Relaxed structures from a DFT study of Si on N's site in YAl3N4 (Cm)

They can include metastable forms and reference structures, such as a clean host or a free molecule. Learned potentials proposed many of the starting structures, and made any amorphous part.

A periodic cell (Al27N35SiY9, atomic moments summing to 0.5 μB), relaxed in r2SCAN:
72
Lattice="0 -9.8123 0 9.1326 0 5.0285 -8.6343 -4.9061 5.0669" pbc="T T T"
N 0.106 -8.195 1.353
N 0.152 -4.906 1.416
N 0.105 -1.614 1.35
N 2.805 -6.565 1.576
N 2.805 -3.239 1.574
Al 1.849 -4.904 2.176
Al 1.68 -8.127 2.306
Al 1.678 -1.683 2.305
Al -1.342 -8.172 2.517
Al -1.379 -4.908 2.48
Al -1.341 -1.642 2.518
N 2.558 -9.813 2.609
N 4.803 -4.905 3.409
N -1.22 -9.813 3.476
N 4.994 -8.132 3.477
N -1.309 -6.513 3.515
N -1.308 -3.303 3.514
N 4.996 -1.677 3.473
N -4.531 -6.59 3.778
N -4.538 -3.231 3.777
N -4.628 -9.814 3.914
Al -5.474 -4.912 3.93
N 1.262 -4.906 4.035
N 1.123 -11.534 4.111
N 1.125 -8.09 4.113
Al -5.464 -11.484 4.376
Al -5.462 -8.145 4.374
Al 0.355 -9.812 4.544
Al 0.316 -6.497 4.548
Al 6.414 -4.905 4.455
Al 0.316 -3.317 4.549
Al 6.494 -8.088 4.576
Al 6.495 -1.722 4.575
Y 3.241 -8.242 4.823
Y 3.239 -1.571 4.818
Y -2.726 -9.811 5.039
Y -8.427 -4.904 5.021
Y 3.266 -4.907 5.011
Y -8.496 -11.425 5.095
Y -8.496 -8.199 5.094
Y -2.763 -6.406 5.206
Y -2.765 -3.401 5.202
N 3.416 -6.635 6.244
Si -5.15 -4.891 6.229
N 3.416 -3.178 6.242
N 3.387 -9.816 6.278
N -2.534 -11.483 6.364
N -2.534 -8.142 6.363
N 6.048 -4.907 6.426
N 0.108 -9.812 6.544
N 6.112 -8.2 6.486
N 0.109 -6.572 6.525
N 0.113 -3.239 6.525
N 6.114 -1.614 6.488
Al 5.133 -6.607 7.002
Al 5.134 -3.209 7.001
Al -0.824 -11.434 7.147
Al 5.086 -9.813 7.06
Al -0.825 -8.189 7.147
Al -0.627 -4.905 7.13
Al 1.908 -6.619 7.336
Al 1.91 -3.195 7.336
Al 1.927 -9.814 7.433
Al -3.987 -11.458 7.523
Al -3.986 -8.166 7.522
Al -3.173 -4.902 7.845
N 1.963 -4.907 8.159
N 2.049 -11.453 8.43
N 2.05 -8.175 8.428
N -1.28 -11.408 9.03
N -1.28 -8.214 9.031
N -1.364 -4.904 8.979

A periodic cell (Al27N35SiY9, charge +2, atomic moments summing to 0.7 μB), relaxed in r2SCAN:
72
Lattice="0 -9.8123 0 9.1326 0 5.0285 -8.6343 -4.9061 5.0669" pbc="T T T"
Y 0.051 -6.514 0.029
Y 0.051 -3.3 0.029
N 0.082 -8.134 1.384
N 0.167 -4.907 1.398
N 0.081 -1.68 1.385
Al 1.797 -8.156 2.126
Al 1.87 -4.906 2.098
Al 1.797 -1.655 2.127
Al -1.335 -11.434 2.534
Al -1.334 -8.193 2.532
Al -1.283 -4.908 2.525
N 4.765 -4.898 3.432
N -1.165 -9.813 3.507
N 4.887 -8.187 3.485
N -1.274 -6.548 3.51
N -1.274 -3.268 3.51
N 4.882 -1.626 3.493
N -4.656 -9.81 3.984
N 1.36 -8.187 3.991
N 1.248 -4.905 3.956
N 1.362 -1.627 3.991
N -4.678 -6.302 4.144
N -4.677 -3.508 4.147
Al 0.423 -6.582 4.435
Al 0.421 -3.231 4.437
Al -5.516 -11.49 4.542
Al 0.465 -9.813 4.522
Al -5.516 -8.133 4.54
Al 6.361 -4.903 4.483
Al 6.447 -8.113 4.587
Al 6.448 -1.698 4.589
Y 3.205 -4.908 4.918
Y -2.714 -9.812 5.055
Y 3.339 -8.07 5.066
Y 3.335 -1.752 5.075
Y -8.411 -4.907 5.157
Y -2.502 -6.368 5.343
Y -2.503 -3.426 5.342
Si -4.83 -4.904 5.377
N 3.364 -9.816 6.331
N 0.069 -12.966 6.427
N -2.571 -11.453 6.416
N -2.569 -8.161 6.411
N 0.07 -6.657 6.426
N -6.212 -4.907 6.382
N -5.813 -11.47 6.548
N -5.81 -8.152 6.548
N 0.126 -9.811 6.55
N 6.043 -8.185 6.569
N 6.115 -4.907 6.554
N 6.043 -1.627 6.573
N 3.455 -6.384 6.662
N 3.458 -3.438 6.665
Al -0.866 -11.375 7.166
Al 5.034 -9.812 7.156
Al -0.866 -8.245 7.165
Al 5.271 -6.554 7.182
Al 5.272 -3.261 7.19
Al -0.435 -4.907 7.259
Al 1.733 -12.931 7.393
Al 1.733 -6.697 7.39
Al 1.916 -9.814 7.492
Al -4.033 -8.152 7.549
Al -4.035 -11.467 7.557
Al -3.176 -4.908 7.845
Al 3.441 -4.911 7.962
N 1.557 -4.907 8.091
N 2.035 -11.449 8.487
N 2.034 -8.179 8.486
N -1.365 -11.414 9.045
N -1.365 -8.206 9.044
N -1.404 -4.907 9.044

A periodic cell (Al27N35SiY9, charge +5), relaxed in r2SCAN:
72
Lattice="0 -9.8123 0 9.1326 0 5.0285 -8.6343 -4.9061 5.0669" pbc="T T T"
Y 0.036 -6.509 0.038
Y 0.035 -3.305 0.039
N 2.483 -9.812 1.4
N 0.12 -8.136 1.388
N 0.171 -4.908 1.421
N 0.119 -1.679 1.389
Al 1.876 -4.905 2.114
Al 1.82 -8.123 2.156
Al 1.818 -1.687 2.156
Al -1.318 -11.418 2.506
Al -1.317 -8.206 2.504
Al -1.298 -4.906 2.507
N -1.139 -9.811 3.488
N 4.815 -8.143 3.473
N -1.294 -6.557 3.493
N 4.702 -4.907 3.476
N -1.294 -3.255 3.494
N 4.813 -1.67 3.476
N -4.656 -9.809 3.969
N 1.377 -8.15 4.025
N 1.276 -4.904 3.994
N 1.375 -1.657 4.024
N -4.662 -6.277 4.197
N -4.653 -3.53 4.199
Al 0.412 -6.565 4.416
Al 0.411 -3.244 4.417
Al 0.472 -9.811 4.528
Al 6.428 -8.102 4.506
Al 6.344 -4.905 4.469
Al 6.427 -1.71 4.508
Al -5.522 -11.464 4.565
Al -5.524 -8.157 4.565
Y -2.703 -9.813 5.01
Y 3.202 -4.907 5.045
Y 3.334 -8.092 5.112
Y 3.329 -1.725 5.114
Y -8.365 -4.908 5.2
Y -2.467 -6.449 5.325
Y -2.469 -3.36 5.324
Si -4.85 -4.906 5.387
N 3.377 -9.814 6.335
N -2.577 -11.427 6.405
N -2.58 -8.198 6.405
N -0.003 -6.597 6.429
N 0.001 -3.212 6.432
N 6.065 -8.2 6.512
N 6.105 -4.906 6.537
N 6.065 -1.611 6.515
N -5.806 -11.454 6.558
N 0.141 -9.811 6.551
N -5.807 -8.169 6.559
N 3.47 -6.398 6.657
N 3.471 -3.42 6.66
Al 5.064 -9.812 7.142
Al 5.327 -6.567 7.143
Al 5.326 -3.245 7.147
Al -0.873 -11.352 7.175
Al -0.875 -8.271 7.175
Al 1.74 -12.906 7.406
Al 1.738 -6.721 7.404
Al -0.215 -4.905 7.365
Al -4.058 -11.429 7.52
Al 1.917 -9.813 7.506
Al -4.06 -8.197 7.521
Al -3.466 -4.907 7.875
Al 3.49 -4.909 7.992
N 1.589 -4.907 8.091
N 2.037 -11.448 8.492
N 2.034 -8.178 8.491
N -1.482 -4.907 8.824
N -1.38 -11.408 9.026
N -1.381 -8.214 9.026

A periodic cell (Al27N35SiY9, charge +4, atomic moments summing to 0.6 μB), relaxed in r2SCAN:
72
Lattice="0 -9.8123 0 9.1326 0 5.0285 -8.6343 -4.9061 5.0669" pbc="T T T"
Y 0.045 -6.506 0.041
Y 0.044 -3.312 0.041
N 2.438 -9.814 1.348
N 0.099 -8.134 1.386
N 0.175 -4.909 1.43
N 0.097 -1.683 1.385
Al 1.807 -8.14 2.139
Al 1.881 -4.907 2.125
Al 1.806 -1.673 2.138
Al -1.325 -11.428 2.521
Al -1.324 -8.199 2.521
Al -1.296 -4.908 2.52
N -1.142 -9.813 3.496
N 4.848 -8.155 3.486
N -1.288 -6.552 3.507
N 4.711 -4.908 3.477
N -1.287 -3.263 3.507
N 4.846 -1.659 3.487
N -4.654 -9.811 3.978
N 1.377 -8.159 4.013
N 1.28 -4.905 4.002
N 1.376 -1.651 4.011
N -4.679 -6.288 4.157
N -4.675 -3.523 4.158
Al 0.409 -6.572 4.434
Al 0.409 -3.239 4.434
Al 0.47 -9.812 4.528
Al 6.348 -4.906 4.484
Al -5.517 -11.476 4.556
Al -5.518 -8.149 4.556
Al 6.442 -8.102 4.552
Al 6.442 -1.711 4.553
Y -2.701 -9.814 5.026
Y 3.205 -4.908 5.049
Y 3.338 -8.097 5.097
Y 3.333 -1.721 5.098
Y -8.395 -4.908 5.178
Y -2.483 -6.415 5.343
Y -2.484 -3.395 5.339
Si -4.841 -4.906 5.391
N 3.375 -9.816 6.335
N 0.035 -12.991 6.436
N -2.572 -11.438 6.412
N -2.574 -8.188 6.412
N 0.033 -6.633 6.436
N 6.052 -8.194 6.544
N 6.053 -1.619 6.546
N -5.803 -11.464 6.561
N 0.139 -9.812 6.552
N -5.805 -8.162 6.561
N 3.456 -6.405 6.641
N 6.097 -4.907 6.551
N 3.457 -3.414 6.642
Al -0.87 -11.362 7.175
Al 5.059 -9.813 7.155
Al -0.87 -8.263 7.175
Al 5.301 -6.564 7.179
Al 5.3 -3.249 7.181
Al -0.308 -4.907 7.315
Al 1.727 -12.91 7.401
Al 1.726 -6.718 7.401
Al -4.043 -11.442 7.529
Al 1.914 -9.814 7.506
Al -4.045 -8.185 7.529
Al -3.329 -4.907 7.875
Al 3.463 -4.909 7.999
N 1.569 -4.907 8.08
N 2.038 -11.448 8.494
N 2.036 -8.181 8.492
N -1.446 -4.907 8.927
N -1.373 -11.407 9.04
N -1.374 -8.217 9.04

A periodic cell (Al27N35SiY9, charge -1), relaxed in r2SCAN:
72
Lattice="0 -9.8123 0 9.1326 0 5.0285 -8.6343 -4.9061 5.0669" pbc="T T T"
Y 0.01 -9.813 0.036
N 0.171 -8.147 1.35
N 0.222 -4.91 1.257
N 0.171 -1.672 1.344
Al 1.867 -8.188 2.116
Al 1.896 -4.905 2.05
Al 1.865 -1.624 2.111
Al -1.409 -8.02 2.347
Al -1.407 -1.803 2.338
Al -1.274 -4.91 2.379
Al 4.611 -6.661 2.541
Al 4.611 -3.143 2.547
N 4.714 -8.252 3.446
N -1.132 -6.461 3.356
N 4.731 -4.902 3.377
N -1.131 -3.359 3.352
N 4.716 -1.549 3.442
Si -1.661 -9.826 3.746
N -4.914 -9.806 3.937
N -4.592 -6.526 3.948
N 1.333 -4.905 3.905
N -4.592 -3.282 3.947
N 1.376 -8.173 3.992
N 1.376 -1.635 3.986
Al -5.565 -11.522 4.421
Al 6.333 -8.184 4.431
Al -5.572 -8.095 4.419
Al 0.445 -6.542 4.418
Al 6.34 -4.904 4.439
Al 0.445 -3.268 4.414
Al 6.332 -1.624 4.427
Al -5.49 -4.904 4.472
Al 0.488 -9.81 4.664
Y -2.602 -12.962 4.966
Y -2.602 -6.638 4.97
Y 3.227 -4.908 4.994
Y 3.294 -11.433 5.109
Y 3.295 -8.191 5.114
Y -3.458 -9.812 5.622
N -2.589 -4.896 6.276
N 3.45 -9.816 6.435
N 5.976 -8.085 6.381
N 3.342 -6.49 6.387
N 3.339 -3.321 6.386
N 5.976 -1.726 6.374
N -5.747 -11.457 6.526
N -2.552 -11.514 6.514
N -5.744 -8.167 6.523
N -2.558 -8.1 6.506
N 0.099 -6.527 6.46
N -5.822 -4.905 6.504
N 6.043 -4.904 6.456
N 0.1 -3.28 6.457
N 0.24 -9.807 6.666
Al -0.825 -11.417 7.129
Al -0.828 -8.201 7.125
Al 5.055 -6.5 7.092
Al -0.901 -4.901 7.077
Al 5.053 -3.309 7.09
Al 5.197 -9.813 7.245
Al -4.033 -4.898 7.434
Al 1.84 -6.495 7.46
Al 1.839 -3.311 7.461
Al 2.017 -9.812 7.591
N 1.984 -11.527 8.459
N 1.98 -8.095 8.453
N 1.99 -4.904 8.498
N -1.427 -11.448 9.012
N -1.424 -8.174 9.009
N -1.395 -4.903 8.97
Y 0.504 -11.469 10.046
Y 0.507 -8.164 10.044

A periodic cell (Al27N35SiY9, charge +1), relaxed in r2SCAN:
72
Lattice="0 -9.8123 0 9.1326 0 5.0285 -8.6343 -4.9061 5.0669" pbc="T T T"
Y 0.073 -6.76 0.102
Y -0.047 -0.089 0.069
N 0.106 -5.028 1.287
N 0.167 -1.813 1.288
N -0.066 -8.395 1.719
Al 1.809 -4.935 2.064
Al 1.87 -1.711 2.106
Al 1.904 -8.215 2.234
Al -1.476 -1.866 2.22
Al -1.803 -7.697 2.372
Al -1.351 -4.827 2.428
Si -0.778 -9.561 2.982
N 4.726 -1.686 3.32
N 4.697 -8.19 3.351
N 4.718 -4.959 3.432
N -1.216 -3.247 3.417
N -1.27 -6.328 3.48
N 1.228 -4.882 3.913
N -4.57 -9.817 3.983
N -4.656 -6.496 3.987
N -4.646 -3.273 3.983
N 1.412 -1.661 4.008
N 1.438 -8.101 4.087
Al 6.307 -8.154 4.362
Al 6.314 -1.669 4.36
Al -5.502 -11.445 4.496
Al -5.488 -8.175 4.485
Al 0.388 -6.513 4.49
Al -5.567 -4.883 4.517
Al 6.325 -4.928 4.464
Al 0.404 -3.232 4.463
Al 0.719 -9.797 4.778
Y -2.528 -9.859 4.924
Y 3.147 -4.843 4.973
Y -2.695 -3.292 5.047
Y 3.392 -8.098 5.141
Y -2.727 -6.579 5.096
Y 3.366 -1.643 5.056
N 5.787 -8.011 6.349
N -2.547 -11.439 6.379
N 3.346 -9.814 6.401
N -2.564 -8.304 6.354
N 3.246 -6.39 6.401
N -2.576 -4.919 6.401
N 3.292 -3.277 6.409
N 5.91 -1.693 6.374
N -5.893 -11.495 6.516
N -5.821 -8.236 6.51
N 0.054 -6.541 6.524
N -5.885 -4.923 6.545
N 5.999 -4.863 6.499
N 0.081 -3.267 6.51
N 0.16 -9.824 6.622
Al 5.075 -9.799 7.132
Al -0.876 -8.203 7.129
Al 4.906 -6.371 7.144
Al -0.876 -4.9 7.14
Al 4.983 -3.291 7.131
Al -0.852 -11.452 7.17
Al -4.056 -11.452 7.461
Al -4.042 -8.264 7.461
Al 1.809 -6.503 7.513
Al -4.073 -4.928 7.478
Al 1.829 -3.259 7.51
Al 1.916 -9.822 7.553
N 1.99 -11.439 8.547
N 2.063 -8.153 8.457
N 1.922 -4.866 8.553
N -1.426 -8.196 8.987
N -1.434 -4.903 9.02
N -1.348 -11.457 9.05
Y 0.539 -8.32 9.99

A periodic cell (Al27N35SiY9, charge +3), relaxed in r2SCAN:
72
Lattice="0 -9.8123 0 9.1326 0 5.0285 -8.6343 -4.9061 5.0669" pbc="T T T"
Y -0.074 -3.158 0.121
N 0.059 -8.166 1.344
N 0.15 -4.861 1.345
N -0.334 -1.534 1.61
Al -2.013 -10.626 1.863
Al 1.79 -8.188 2.095
Al 1.86 -4.952 2.093
Al -1.565 -8.014 2.233
Al 2.571 -1.669 2.288
Al -1.302 -4.925 2.469
N 4.498 -1.641 3.172
Si -0.283 -1.823 3.293
N 4.717 -8.137 3.354
N -1.257 -6.58 3.429
N 4.77 -4.938 3.385
N -0.88 -3.421 3.623
N -4.59 -13.038 3.949
N 1.399 -1.768 3.924
N 7.207 -9.832 4.02
N -4.611 -9.74 3.986
N 1.23 -8.298 3.981
N -4.639 -6.507 3.992
N 1.383 -5.113 3.997
Al 6.216 -1.636 4.254
Al 6.295 -8.121 4.397
Al 6.353 -4.9 4.427
Al -5.48 -11.407 4.498
Al -5.536 -8.142 4.524
Al 0.367 -6.655 4.492
Al -5.493 -4.865 4.456
Al 0.66 -9.867 4.801
Y -2.477 -9.821 4.81
Al 0.574 -3.628 4.79
Y -8.587 -11.406 5.04
Y 3.234 -8.03 4.987
Y 3.318 -4.897 5.021
Y -2.618 -3.242 4.989
Y -2.719 -6.519 5.086
Y -8.533 -4.936 5.12
Y 3.384 -11.394 5.178
N 5.609 -1.565 6.195
N -2.567 -11.381 6.29
N -2.508 -8.27 6.285
N 5.826 -7.993 6.338
N 3.162 -9.643 6.36
N 3.3 -6.472 6.428
N -2.518 -4.842 6.4
N 3.269 -3.285 6.384
N -5.852 -11.471 6.516
N -5.784 -8.238 6.514
N 0.078 -6.556 6.525
N -5.842 -4.879 6.487
N 6.037 -4.817 6.533
N 0.117 -9.824 6.619
N 0.131 -3.301 6.621
Al -0.894 -11.441 7.143
Al -0.858 -8.185 7.143
Al 4.991 -6.422 7.149
Al 4.979 -3.259 7.112
Al 4.834 -9.547 7.153
Al -0.847 -4.919 7.194
Al -4.037 -14.592 7.414
Al -4.042 -11.427 7.414
Al -3.976 -8.322 7.389
Al 1.843 -6.516 7.528
Al 1.877 -13.061 7.564
Al 1.831 -9.742 7.607
N 2.055 -11.409 8.498
N 2.011 -4.877 8.52
N 1.933 -8.112 8.606
N -1.396 -11.432 8.994
N -1.46 -8.141 8.981

A periodic cell (Al27N35SiY9, atomic moments summing to 0.6 μB), relaxed in r2SCAN:
72
Lattice="0 -9.8123 0 9.1326 0 5.0285 -8.6343 -4.9061 5.0669" pbc="T T T"
Y 0.01 -9.814 0.038
N 0.214 -4.908 1.252
N 0.133 -8.157 1.383
N 0.133 -1.659 1.379
Al 1.891 -4.905 2.047
Al 1.85 -8.196 2.123
Al 1.849 -1.616 2.12
Al -1.46 -7.954 2.332
Al -1.457 -1.861 2.328
Al -1.282 -4.907 2.372
Al 4.615 -3.126 2.543
N 4.749 -4.903 3.338
N 4.715 -8.256 3.449
N -1.147 -6.442 3.371
N -1.146 -3.372 3.369
N 4.718 -1.549 3.448
Si -1.577 -9.819 3.721
N -4.772 -9.809 3.908
N -4.591 -6.518 3.939
N 1.334 -4.904 3.903
N -4.591 -3.289 3.94
N 1.357 -8.18 4.003
N 1.357 -1.627 4
Al -5.534 -11.515 4.396
Al 6.337 -8.185 4.427
Al -5.534 -8.104 4.395
Al 0.439 -6.535 4.428
Al 6.356 -4.904 4.432
Al 0.439 -3.274 4.426
Al 6.336 -1.623 4.426
Al -5.497 -4.904 4.472
Al 0.54 -9.81 4.739
Y -2.617 -13 4.98
Y -2.618 -6.615 4.982
Y 3.24 -4.907 4.976
Y 3.287 -11.441 5.103
Y 3.289 -8.184 5.107
Y -3.467 -9.809 5.683
N -2.59 -4.901 6.303
N 3.41 -9.815 6.418
N 5.956 -8.092 6.38
N 3.337 -6.482 6.377
N 6.038 -4.904 6.442
N 3.336 -3.33 6.376
N 5.956 -1.717 6.377
N -2.541 -11.518 6.494
N -5.739 -11.449 6.51
N -5.741 -8.172 6.51
N -2.544 -8.1 6.493
N 0.101 -6.528 6.469
N -5.837 -4.905 6.508
N 0.101 -3.28 6.468
N 0.221 -9.809 6.683
Al -0.823 -11.434 7.138
Al -0.824 -8.186 7.138
Al 5.042 -6.487 7.088
Al -0.894 -4.903 7.092
Al 5.04 -3.321 7.088
Al 5.159 -9.812 7.167
Al -4.045 -4.902 7.443
Al 1.847 -6.496 7.459
Al 1.846 -3.313 7.46
Al -4.017 -11.587 7.606
Al 1.975 -9.812 7.568
N 2.01 -8.113 8.45
N 2.009 -11.509 8.453
N 1.987 -4.905 8.504
N -1.412 -11.454 9.017
N -1.41 -8.168 9.017
N -1.394 -4.903 8.982
Y 0.53 -11.47 10.048
Y 0.533 -8.157 10.045

A periodic cell (Al27N35SiY9, charge +2, atomic moments summing to 0.5 μB), relaxed in r2SCAN:
72
Lattice="0 -9.8123 0 9.1326 0 5.0285 -8.6343 -4.9061 5.0669" pbc="T T T"
Y -0.065 -3.168 0.119
Y 0.031 -0.043 0.076
N 0.085 -8.176 1.347
N 0.169 -4.874 1.333
N -0.344 -1.571 1.634
Al -2.069 -10.768 2.025
Al 1.811 -8.188 2.092
Al 1.877 -4.952 2.091
Al -1.531 -8.08 2.281
Al 2.559 -1.664 2.294
Al -1.276 -4.944 2.466
N 4.484 -1.631 3.178
Si -0.329 -1.87 3.323
N 4.714 -8.13 3.357
N -1.227 -6.579 3.419
N 4.786 -4.929 3.369
N -0.828 -3.507 3.652
N -4.624 -13.041 3.939
N 1.381 -1.774 3.923
N 7.185 -9.815 3.974
N -4.637 -9.732 3.984
N 1.277 -8.271 3.972
N -4.637 -6.497 4
N 1.443 -5.12 3.997
Al 6.206 -1.619 4.261
Al 6.296 -8.115 4.399
Al 6.365 -4.888 4.415
Al -5.495 -11.4 4.493
Al -5.539 -8.132 4.521
Al 0.395 -6.643 4.478
Al -5.519 -4.864 4.475
Al 0.582 -9.822 4.749
Y -2.497 -9.822 4.798
Al 0.626 -3.627 4.798
Y -2.618 -3.218 4.928
Y -8.59 -11.428 5.044
Y 3.247 -8.023 5.003
Y 3.36 -4.906 5.023
Y -2.7 -6.52 5.069
Y 3.358 -11.373 5.185
N 5.587 -1.581 6.155
N -2.558 -11.397 6.286
N -2.513 -8.248 6.291
N 5.843 -7.984 6.343
N 3.188 -9.632 6.375
N 3.307 -6.459 6.446
N -2.536 -4.822 6.362
N 3.236 -3.287 6.373
N -5.837 -11.468 6.505
N -5.789 -8.234 6.51
N 0.077 -6.541 6.514
N -5.834 -4.874 6.492
N 6.038 -4.808 6.529
N 0.122 -9.811 6.618
N 0.137 -3.294 6.626
Al -0.886 -11.438 7.132
Al -0.861 -8.176 7.135
Al 4.954 -3.25 7.102
Al 4.86 -9.539 7.153
Al 5.005 -6.423 7.157
Al -0.87 -4.898 7.173
Al -4.034 -14.585 7.405
Al -4.03 -11.429 7.406
Al -3.979 -8.303 7.384
Al 1.836 -6.499 7.534
Al 1.865 -13.064 7.579
Al 1.833 -9.734 7.594
N 2.043 -11.401 8.494
N 1.934 -8.102 8.599
N 1.977 -4.877 8.552
N -1.393 -11.425 8.988
N -1.454 -8.124 8.98

A periodic cell (Al54N71SiY18, charge -1), relaxed in r2SCAN:
144
Lattice="-6.4205 -3.2708 -10.0826 -5.9223 -11.4476 0.0128 -11.8446 6.5415 0.0256" pbc="T T T"
Y -18.406 -9.748 -10.003
Y -23.951 -8.184 -9.974
Y -18.414 -6.614 -9.994
N -12.299 -12.998 -8.734
N -12.162 -9.797 -8.734
N -17.842 -8.184 -8.688
N -12.163 -6.531 -8.745
N -18.097 -4.949 -8.71
N -12.192 -3.249 -8.743
N -18.137 -1.682 -8.731
N -12.178 0.04 -8.725
N -18.24 1.533 -8.728
N -15.348 -9.845 -8.583
Si -21.206 -8.193 -8.626
N -9.513 -8.145 -8.631
N -15.348 -6.526 -8.57
N -9.553 -4.894 -8.62
N -21.36 -4.805 -8.583
N -15.442 -3.307 -8.594
N -9.551 -1.63 -8.613
N -15.457 -0.12 -8.571
Al -10.462 -9.761 -7.995
Al -16.211 -8.185 -7.966
Al -10.473 -6.532 -7.998
Al -16.386 -4.938 -7.971
Al -10.494 -3.26 -7.989
Al -16.433 -1.705 -7.989
Al -10.467 0.021 -7.98
Al -10.624 -12.863 -7.927
Al -16.571 1.398 -7.918
Al -13.626 -9.829 -7.61
Al -13.619 -6.522 -7.615
Al -19.575 -4.913 -7.584
Al -7.825 -4.923 -7.626
Al -13.666 -3.268 -7.631
Al -19.609 -1.645 -7.605
Al -7.812 -1.616 -7.624
Al -13.65 -0.007 -7.601
Al -19.104 -8.188 -7.358
N -13.527 -8.172 -6.65
N -13.51 -4.891 -6.651
N -7.659 -3.267 -6.651
N -13.55 -11.428 -6.593
N -7.695 -6.569 -6.62
N -19.472 -3.278 -6.618
N -13.511 -1.646 -6.639
N -19.317 -6.485 -6.526
N -13.395 1.556 -6.526
N -11.03 -9.805 -6.112
N -16.973 -8.19 -6.082
N -11.06 -6.541 -6.134
N -16.915 -4.874 -6.092
N -11.03 -3.272 -6.123
N -17.012 -1.637 -6.115
N -5.194 -1.582 -6.067
N -10.976 -0.033 -6.104
N -17.089 1.567 -6.056
Al -11.92 -8.184 -5.612
Al -6.092 -6.578 -5.572
Al -11.921 -4.897 -5.62
Al -17.859 -3.272 -5.595
Al -6.049 -3.269 -5.624
Al -11.911 -1.636 -5.61
Al -11.954 -11.417 -5.547
Al -17.774 -6.493 -5.499
Al -11.856 1.568 -5.499
Y -20.953 -6.545 -5.072
Y -15.059 -1.577 -5.086
Y -15.076 1.674 -5.131
Y -9.098 -9.826 -5.007
Y -15.022 -8.227 -5.044
Y -9.171 -6.543 -5.002
Y -14.99 -4.888 -5.038
Y -9.125 -3.283 -5.007
Y -9.088 -0.038 -4.981
N -14.908 -6.575 -3.751
N -14.912 -3.202 -3.759
N -8.96 -11.489 -3.678
N -9.017 -8.179 -3.668
N -14.928 0.064 -3.721
N -8.983 1.62 -3.659
N -14.92 3.265 -3.725
N -12.223 -8.207 -3.594
N -6.361 -6.55 -3.554
N -12.25 -4.901 -3.605
N -9.029 -4.91 -3.64
N -18.203 -3.251 -3.588
N -6.336 -3.28 -3.559
N -8.996 -1.675 -3.632
N -12.219 -1.599 -3.597
N -18.155 -6.566 -3.543
N -6.329 -0.001 -3.542
N -12.207 1.629 -3.52
Al -13.181 -6.59 -3.018
Al -13.188 -3.205 -3.026
Al -13.226 0.023 -2.96
Al -13.22 3.262 -2.961
Al -7.313 -8.175 -2.94
Al -19.092 -4.92 -2.887
Al -7.314 -4.909 -2.922
Al -7.285 -1.657 -2.915
Al -7.278 1.626 -2.925
Al -16.426 -3.231 -2.67
Al -16.4 -6.573 -2.634
Al -4.538 -3.27 -2.605
Al -16.407 0.024 -2.599
Al -4.531 -0.019 -2.593
Al -10.46 1.625 -2.551
Al -10.477 -8.189 -2.541
Al -10.51 -4.904 -2.526
Al -10.486 -1.645 -2.535
N -16.322 -4.892 -1.796
N -10.317 -9.845 -1.586
N -4.453 -4.903 -1.61
N -16.299 -1.627 -1.632
N -4.395 -1.639 -1.606
N -10.341 -0.001 -1.56
N -10.349 3.278 -1.6
N -10.427 -6.555 -1.53
N -10.423 -3.267 -1.511
N -13.775 -6.598 -1.236
N -13.773 -3.204 -1.241
N -7.883 -8.171 -1.081
N -7.895 -4.912 -1.058
N -7.847 -1.652 -1.053
N -13.791 0.01 -1.098
N -7.835 1.628 -1.062
N -13.8 3.261 -1.103
N -1.811 -0.003 -1.043
Al -14.645 -4.898 -0.933
Al -2.837 -4.905 -0.593
Al -14.684 -1.632 -0.621
Al -2.769 -1.615 -0.573
Al -8.743 3.269 -0.593
Al -8.691 -9.842 -0.546
Al -8.783 -6.55 -0.535
Al -8.771 -3.269 -0.52
Al -8.726 -0.009 -0.538
Y -5.947 -8.136 -0.033
Y -5.95 -4.89 0.006
Y -5.896 -1.621 0.001
Y -11.873 -0.058 0.014
Y -5.892 1.672 0.01
Y -11.884 3.213 -0.025
